Relaxed point defects in Cu2GeTeS2 (Cc)

Each is one defect in a periodic cell, named by the atoms that it adds and removes. Nearby atoms may have rearranged, and its site needn't be the most stable one. Unless it was free, the lattice is the bulk crystal's, which may come from another functional.

One Ge vacancy (Cu16Ge7S16Te8, charge -2), loosely relaxed in r2SCAN:
47
Lattice="-5.6049 -5.8257 6.34 5.6049 -5.8257 -6.34 7.9248 -5.8257 6.3915" pbc="T T T"
Te 4.528 -6.822 -3.158
S 8.005 -8.618 -3.113
Cu 3.461 -4.647 -2.422
Ge 7.021 -6.72 -2.322
Cu 3.429 -8.931 -2.247
S 3.557 -8.762 -0.051
Te 6.744 -10.561 0.121
S 0.179 -6.902 0.07
S 6.912 -6.831 0.1
Te 3.372 -4.765 0.11
S 0.153 -2.937 0.089
Te 0.312 -10.699 0.229
Cu 2.401 -7.06 0.725
Ge 9.205 -10.624 0.839
Cu 2.341 -2.567 0.918
Cu 5.5 -8.436 0.954
Te 5.661 -12.693 3.248
S -0.958 -8.699 3.181
S 5.802 -8.688 3.24
S -0.936 -4.854 3.208
S 9.172 -10.672 3.309
Te 2.258 -6.893 3.272
S 5.779 -4.846 3.31
S 9.152 -14.574 3.352
S 2.378 -10.667 3.353
Cu 4.569 -10.477 3.895
Cu 1.252 -4.629 3.905
Ge 4.721 -6.868 4.01
Ge 8.105 -12.687 4.055
Ge -1.986 -6.882 4.077
Cu 4.501 -14.79 4.163
Cu 1.115 -9.004 4.22
Cu 7.924 -8.952 4.193
S -2.006 -6.732 6.279
S 4.699 -14.621 6.443
Te 4.601 -10.621 6.447
S 4.652 -6.85 6.444
S 1.327 -8.807 6.49
Cu 0.102 -7.006 7.01
Cu 6.851 -6.911 6.996
Cu 3.496 -12.823 7.088
Cu 6.889 -14.517 7.248
Ge 7.058 -10.669 7.193
Ge 0.229 -10.65 7.181
Cu 3.44 -8.55 7.418
Te 3.469 -12.668 9.642
Cu 2.325 -10.519 10.434

One interstitial Cu atom (Cu17Ge8S16Te8, charge +1), loosely relaxed in r2SCAN:
49
Lattice="-5.6049 -5.8257 6.34 5.6049 -5.8257 -6.34 7.9248 -5.8257 6.3915" pbc="T T T"
S 8.019 -8.596 -3.077
Te 4.482 -6.904 -3.095
Cu 3.426 -4.658 -2.663
Ge 6.919 -6.771 -2.314
Cu 3.386 -9.013 -2.166
Te 3.465 -4.795 -0.047
Te 0.01 -10.614 0.081
Te 6.791 -10.621 0.084
S 3.547 -8.813 0.1
S 6.951 -6.865 0.083
S 0.178 -6.809 0.056
S 0.186 -3.001 0.081
Cu 2.37 -6.983 0.729
Ge 2.462 -10.654 0.806
Ge 9.248 -10.655 0.827
Cu 5.664 -8.529 1.003
Cu 2.312 -2.707 0.964
Cu 3.409 -4.764 2.525
S 2.437 -10.657 3.25
S -0.96 -8.667 3.231
S 5.793 -4.886 3.233
S -0.943 -4.849 3.239
S 9.213 -14.511 3.285
Te 5.68 -12.724 3.276
S 9.162 -10.672 3.252
S 5.845 -8.74 3.263
Te 2.274 -6.978 3.308
Cu 4.62 -10.507 3.912
Cu 1.262 -4.65 3.888
Ge 8.132 -12.676 4.019
Ge -2.036 -6.825 3.98
Ge 4.767 -6.941 4.061
Cu 4.553 -14.819 4.188
Cu 1.073 -9.108 4.207
Cu 7.934 -9.003 4.207
S 4.727 -14.641 6.45
S 1.343 -8.784 6.438
S -2.053 -6.816 6.391
Te 4.575 -10.623 6.455
S 4.719 -6.847 6.462
Cu 3.529 -12.851 7.084
Ge 0.327 -10.668 7.125
Cu 0.121 -7.005 7.065
Cu 6.909 -7.031 7.087
Ge 7.022 -10.658 7.196
Cu 6.838 -14.304 7.35
Cu 3.447 -8.515 7.361
Te 3.43 -12.718 9.629
Cu 2.438 -10.477 10.278

Te in place of one Cu atom (Cu15Ge8S16Te9, charge +3), relaxed in r2SCAN:
48
Lattice="-5.6049 -5.8257 6.34 5.6049 -5.8257 -6.34 7.9248 -5.8257 6.3915" pbc="T T T"
Te 4.441 -6.826 -3.059
S 8.018 -8.634 -3.039
Cu 3.47 -4.561 -2.422
Ge 6.911 -6.823 -2.32
Cu 3.325 -8.936 -2.074
Te 6.929 -10.737 0.001
S 6.958 -6.795 0.058
Te 3.421 -4.627 0.111
S 0.12 -2.933 0.083
Te 0.007 -10.495 0.158
S 4.016 -9.308 0.174
Te 2.383 -7.437 0.196
Ge 9.344 -10.683 0.842
Ge 2.446 -10.851 0.906
Cu 6.094 -8.567 1.088
Cu 2.153 -2.582 1.06
Te 5.609 -12.679 3.231
Te 2.291 -6.84 3.22
S 9.164 -14.497 3.309
S 2.428 -10.695 3.277
S 9.205 -10.647 3.261
S 5.857 -8.747 3.299
S -0.938 -8.62 3.263
S -1.006 -4.792 3.27
S 5.835 -4.793 3.273
Cu 1.214 -4.642 3.806
Ge 8.061 -12.61 3.945
Cu 4.6 -10.483 3.936
Ge -2.064 -6.806 3.957
Ge 4.831 -6.842 3.978
Cu 1.209 -8.952 4.13
Cu 4.55 -14.798 4.158
Cu 7.963 -8.991 4.211
S 4.704 -14.624 6.424
S 7.69 -12.42 6.426
S 1.293 -8.781 6.404
S -2.07 -6.906 6.395
S 4.728 -6.86 6.409
Te 4.432 -10.564 6.465
Cu 3.513 -12.859 7.12
Cu 0.106 -7.003 7.06
Cu 6.888 -6.946 7.12
Ge 0.306 -10.638 7.216
Ge 6.832 -10.47 7.26
Cu 6.715 -14.219 7.415
Cu 3.372 -8.463 7.402
Te 3.4 -12.672 9.652
Cu 2.389 -10.454 10.347

Cu in place of one Te atom (Cu17Ge8S16Te7, charge +1), loosely relaxed in r2SCAN:
48
Lattice="-5.6049 -5.8257 6.34 5.6049 -5.8257 -6.34 7.9248 -5.8257 6.3915" pbc="T T T"
Te 4.605 -6.756 -3.204
S 8.045 -8.681 -3.121
Cu 3.483 -4.603 -2.473
Ge 7.041 -6.803 -2.371
Cu 3.447 -8.879 -2.218
S 0.21 -6.839 0.03
S 0.211 -3.063 0.033
Te 6.779 -10.593 0.106
S 3.511 -8.875 0.062
S 6.959 -6.848 0.063
Te 3.485 -4.807 0.075
Ge 2.18 -10.623 0.704
Cu 2.385 -7.038 0.677
Ge 9.214 -10.674 0.888
Cu 2.336 -2.683 0.931
Cu 5.626 -8.488 0.987
S 2.433 -10.637 3.209
S -0.93 -8.628 3.228
Te 2.294 -6.865 3.239
S -0.941 -4.784 3.233
Te 5.654 -12.684 3.293
S 9.222 -10.671 3.294
S 5.809 -8.676 3.271
S 9.192 -14.516 3.38
S 5.798 -4.806 3.365
Cu 4.599 -10.45 3.938
Cu 1.247 -4.643 3.898
Ge 8.103 -12.652 4.03
Ge -2.01 -6.782 4.023
Ge 4.737 -6.826 3.983
Cu 7.925 -9.011 4.138
Cu 4.491 -14.778 4.196
Cu 1.204 -8.975 4.175
S 1.353 -8.751 6.449
S -2.081 -6.753 6.392
S 4.696 -6.797 6.428
Cu 7.837 -16.582 6.48
S 4.748 -14.7 6.485
Te 4.542 -10.631 6.485
Cu 3.551 -12.882 7.148
Cu 6.776 -7.215 7.072
Cu 0.113 -6.987 7.089
Ge 7.009 -10.68 7.219
Ge 0.323 -10.632 7.168
Cu 6.778 -14.253 7.348
Cu 3.455 -8.516 7.411
Te 3.408 -12.638 9.753
Cu 2.331 -10.431 10.322
